Relaxed crystal structures

NaGdRe4O16·4H2O (P-4n2), relaxed in r2SCAN+rVV10:
{"group": "P-4n2", "cell": {"a": 12.37, "c": 5.568}, "sites": [["Na", "2a", 0, 0, 0], ["Gd", "2c", 0, 0.5, 0.25], ["Re", "8i", 0.0928, 0.2083, 0.446], ["O", "8i", 0.0198, 0.1374, 0.6565], ["O", "8i", 0.0546, 0.172, 0.1587], ["O", "8i", 0.0579, 0.6465, 1.0067], ["O", "8i", 0.0642, 0.3457, 0.4734], ["O", "8i", 0.1894, 0.7708, 0.5079], ["H", "8i", 0.0202, 0.7156, 0.0098], ["H", "8i", 0.135, 0.6628, -0.0104]]}

NaSi2O4(OH) (P21), relaxed in r2SCAN+rVV10:
{"group": "P2_1", "cell": {"a": 7.23, "b": 6.424, "c": 4.813, "beta": 99.47}, "sites": [["Na", "2a", 0.3468, 0.486, 0.8135], ["Si", "2a", 0.1412, 0.1955, 0.2197], ["Si", "2a", 0.2276, 0.9308, 0.7397], ["O", "2a", -0.0778, 0.2479, 0.2141], ["O", "2a", 0.2721, 0.3915, 0.3385], ["O", "2a", 0.4307, 0.8414, 0.844], ["O", "2a", 0.1771, 0.1446, 0.9007], ["O", "2a", 0.1935, 0.9878, 0.4052], ["H", "2a", 0.4065, 0.3757, 0.2844]]}

NaYSi2O4(OH)4 (C2), relaxed in r2SCAN+rVV10:
{"group": "I2", "cell": {"a": 6.896, "b": 6.226, "c": 6.964, "beta": 90.26}, "sites": [["Na", "2a", 0, 0.5, 0], ["Y", "2b", 0, 0.2558, 0.5], ["Si", "2a", 0, 0.9757, 0], ["Si", "2b", 0, 0.7314, 0.5], ["O", "4c", 0.0732, 0.1316, 0.1821], ["O", "4c", 0.8138, 0.8411, 0.0687], ["O", "4c", 0.4336, 0.0778, 0.1732], ["O", "4c", 0.6721, 0.4023, 0.0679], ["H", "4c", 0.2245, 0.1151, 0.187], ["H", "4c", 0.6916, 0.3839, 0.2122]]}

NaLuSi2O4(OH)4 (C2), relaxed in r2SCAN+rVV10:
{"group": "I2", "cell": {"a": 6.839, "b": 6.158, "c": 6.909, "beta": 90.32}, "sites": [["Na", "2a", 0, 0.5, 0], ["Lu", "2b", 0, 0.2578, 0.5], ["Si", "2a", 0, 0.9772, 0], ["Si", "2b", 0, 0.7327, 0.5], ["O", "4c", 0.0723, 0.1336, 0.1855], ["O", "4c", 0.8108, 0.8424, 0.0673], ["O", "4c", 0.4349, 0.0764, 0.1743], ["O", "4c", 0.6732, 0.4064, 0.0666], ["H", "4c", 0.225, 0.1158, 0.1906], ["H", "4c", 0.6946, 0.3877, 0.2117]]}

NaYSi2O4(OH)4 (I-4), relaxed in r2SCAN+rVV10:
{"group": "I-4", "cell": {"a": 6.84, "c": 6.302}, "sites": [["Na", "2b", 0, 0, 0.5], ["Y", "2d", 0, 0.5, 0.75], ["Si", "2a", 0, 0, 0], ["Si", "2c", 0, 0.5, 0.25], ["O", "8g", 0.1874, 0.0691, 0.1444], ["O", "8g", 0.0731, 0.6746, 0.4071], ["H", "8g", 0.2284, 0.69, 0.3877]]}

NaLuSi2O4(OH)4 (I-4), relaxed in r2SCAN+rVV10:
{"group": "I-4", "cell": {"a": 6.785, "c": 6.238}, "sites": [["Na", "2b", 0, 0, 0.5], ["Lu", "2d", 0, 0.5, 0.75], ["Si", "2a", 0, 0, 0], ["Si", "2c", 0, 0.5, 0.25], ["O", "8g", 0.1906, 0.0673, 0.1449], ["O", "8g", 0.0715, 0.6759, 0.4096], ["H", "8g", 0.2272, 0.6933, 0.3897]]}

NaLuSi2O4(OH)4 (P21), relaxed in r2SCAN+rVV10:
{"group": "P2_1", "cell": {"a": 6.919, "b": 6.122, "c": 6.893, "beta": 90.32}, "sites": [["Na", "2a", 0.7481, 0.5, 0.758], ["Lu", "2a", 0.7515, 0.2492, 0.2554], ["Si", "2a", 0.7705, -0.0003, 0.7397], ["Si", "2a", 0.734, 0.7503, 0.2426], ["O", "2a", 0.8413, 0.1359, 0.9382], ["O", "2a", 0.7032, 0.1557, 0.5635], ["O", "2a", 0.574, 0.8677, 0.816], ["O", "2a", 0.9452, 0.8393, 0.6811], ["O", "2a", 0.2044, 0.0721, 0.9159], ["O", "2a", 0.3318, 0.0988, 0.5688], ["O", "2a", 0.578, 0.9318, 0.181], ["O", "2a", 0.9229, 0.8997, 0.3113], ["H", "2a", 0.9894, 0.1187, 0.9422], ["H", "2a", 0.4763, 0.1131, 0.553], ["H", "2a", 0.5655, 0.8907, 0.964], ["H", "2a", 0.9474, 0.8779, 0.4549]]}

NaLuSi2O4(OH)4 (P1), relaxed in r2SCAN+rVV10:
{"group": "P1", "cell": {"a": 5.756, "b": 5.799, "c": 5.774, "alpha": 106.74, "beta": 115.56, "gamma": 106.79}, "sites": [["Na", "1a", 0.5, 0, 0.5], ["Lu", "1a", 0.7783, 0.5003, 0.2241], ["Si", "1a", 1.011, 1.008, -0.0009], ["Si", "1a", 0.2715, 0.5082, 0.7392], ["O", "1a", 0.3527, 0.2707, 0.215], ["O", "1a", 0.9754, 0.7604, 0.0772], ["O", "1a", 0.9532, 0.8928, 0.6684], ["O", "1a", 0.7993, 0.1302, 0.0236], ["O", "1a", 0.2692, 0.6127, 0.5102], ["O", "1a", 0.9272, 0.3945, 0.6457], ["O", "1a", 0.3734, 0.2789, 0.7455], ["O", "1a", 0.4923, 0.7558, 0.0846], ["H", "1a", 0.3394, 0.4252, 0.3455], ["H", "1a", 0.9244, 0.5222, 0.8043], ["H", "1a", 0.1197, 0.0421, 0.6846], ["H", "1a", 0.6194, 0.9191, 0.0866]]}

NaZnSiO3(OH) (P212121), relaxed in r2SCAN+rVV10:
{"group": "P2_12_12_1", "cell": {"a": 8.346, "b": 8.757, "c": 5.189}, "sites": [["Na", "4a", 0.8084, 0.1433, 0.7339], ["Zn", "4a", 0.2356, 0.1275, 0.76], ["Si", "4a", 0.0215, 0.1294, 0.2738], ["O", "4a", 0.1537, 0.0475, 0.088], ["O", "4a", 0.106, 0.2225, 0.5058], ["O", "4a", 0.9064, 0.2396, 0.1067], ["O", "4a", 0.909, -0.0078, 0.4079], ["H", "4a", 0.9728, 0.8977, 0.4344]]}

NaTlSi2O4(OH)4 (P1), relaxed in r2SCAN+rVV10:
{"group": "P1", "cell": {"a": 5.759, "b": 5.786, "c": 5.849, "alpha": 108.29, "beta": 114.2, "gamma": 106.46}, "sites": [["Na", "1a", 0.5, 0, 0.5], ["Tl", "1a", 0.7875, 0.5327, 0.2576], ["Si", "1a", 0.9894, 0.0108, 0.99], ["Si", "1a", 0.2505, 0.5159, 0.7468], ["O", "1a", 0.3309, 0.2757, 0.2043], ["O", "1a", 0.9698, 0.7705, 0.0807], ["O", "1a", 0.9191, 0.8912, 0.6644], ["O", "1a", 0.7807, 0.1347, 0.0368], ["O", "1a", 0.2649, 0.6267, 0.5315], ["O", "1a", 0.9208, 0.395, 0.6748], ["O", "1a", 0.3393, 0.2669, 0.7203], ["O", "1a", 0.4805, 0.7608, 0.0857], ["H", "1a", 0.3269, 0.4306, 0.3437], ["H", "1a", 0.9203, 0.5373, 0.8326], ["H", "1a", 0.183, 0.1071, 0.698], ["H", "1a", 0.6093, 0.9275, 0.0886]]}

NaYSi2O4(OH)4 (P1), relaxed in r2SCAN+rVV10:
{"group": "P1", "cell": {"a": 5.797, "b": 5.794, "c": 5.832, "alpha": 107.35, "beta": 114.67, "gamma": 106.81}, "sites": [["Na", "1a", 0.5, 0, 0.5], ["Y", "1a", 0.7767, 0.5245, 0.2519], ["Si", "1a", 0.99, 0.006, 0.9887], ["Si", "1a", 0.2535, 0.5185, 0.7443], ["O", "1a", 0.3318, 0.2696, 0.2092], ["O", "1a", 0.9651, 0.7639, 0.0788], ["O", "1a", 0.9252, 0.8914, 0.6665], ["O", "1a", 0.7874, 0.1334, 0.0348], ["O", "1a", 0.2605, 0.6203, 0.521], ["O", "1a", 0.9198, 0.4035, 0.6629], ["O", "1a", 0.3428, 0.2722, 0.7344], ["O", "1a", 0.4844, 0.76, 0.0825], ["H", "1a", 0.3215, 0.4214, 0.3429], ["H", "1a", 0.9209, 0.5377, 0.8259], ["H", "1a", 0.1783, 0.1073, 0.7015], ["H", "1a", 0.6128, 0.9265, 0.0819]]}

NaYSi2O4(OH)4 (P1), relaxed in HSE06:
{"group": "P1", "cell": {"a": 5.849, "b": 5.825, "c": 5.867, "alpha": 107.38, "beta": 114.61, "gamma": 106.76}, "sites": [["Na", "1a", 0.5, 0, 0.5], ["Y", "1a", 0.7809, 0.5281, 0.252], ["Si", "1a", 0.9877, 0.0062, 0.9861], ["Si", "1a", 0.2522, 0.5208, 0.743], ["O", "1a", 0.3274, 0.2672, 0.2053], ["O", "1a", 0.9622, 0.7659, 0.0768], ["O", "1a", 0.9238, 0.8913, 0.666], ["O", "1a", 0.7888, 0.1355, 0.0329], ["O", "1a", 0.2544, 0.6183, 0.5181], ["O", "1a", 0.9231, 0.409, 0.665], ["O", "1a", 0.3397, 0.2755, 0.7358], ["O", "1a", 0.4845, 0.7615, 0.0776], ["H", "1a", 0.3173, 0.4155, 0.3366], ["H", "1a", 0.9232, 0.5412, 0.8245], ["H", "1a", 0.1792, 0.1139, 0.7039], ["H", "1a", 0.6106, 0.9245, 0.0765]]}

NaYSi2O4(OH)4 (P21), relaxed in r2SCAN+rVV10:
{"group": "P2_1", "cell": {"a": 6.973, "b": 6.189, "c": 6.95, "beta": 90.31}, "sites": [["Na", "2a", 0.7481, 0.5, 0.7578], ["Y", "2a", 0.7509, 0.2492, 0.2554], ["Si", "2a", 0.7706, -0.0005, 0.7399], ["Si", "2a", 0.7336, 0.75, 0.2421], ["O", "2a", 0.8425, 0.1352, 0.9353], ["O", "2a", 0.7022, 0.1552, 0.5669], ["O", "2a", 0.577, 0.8678, 0.817], ["O", "2a", 0.9422, 0.8397, 0.6796], ["O", "2a", 0.2035, 0.075, 0.9157], ["O", "2a", 0.3337, 0.1008, 0.5708], ["O", "2a", 0.578, 0.9283, 0.1796], ["O", "2a", 0.9208, 0.8971, 0.3126], ["H", "2a", 0.9894, 0.1193, 0.9393], ["H", "2a", 0.4774, 0.1151, 0.5569], ["H", "2a", 0.5686, 0.8894, 0.9639], ["H", "2a", 0.9437, 0.8756, 0.4554]]}
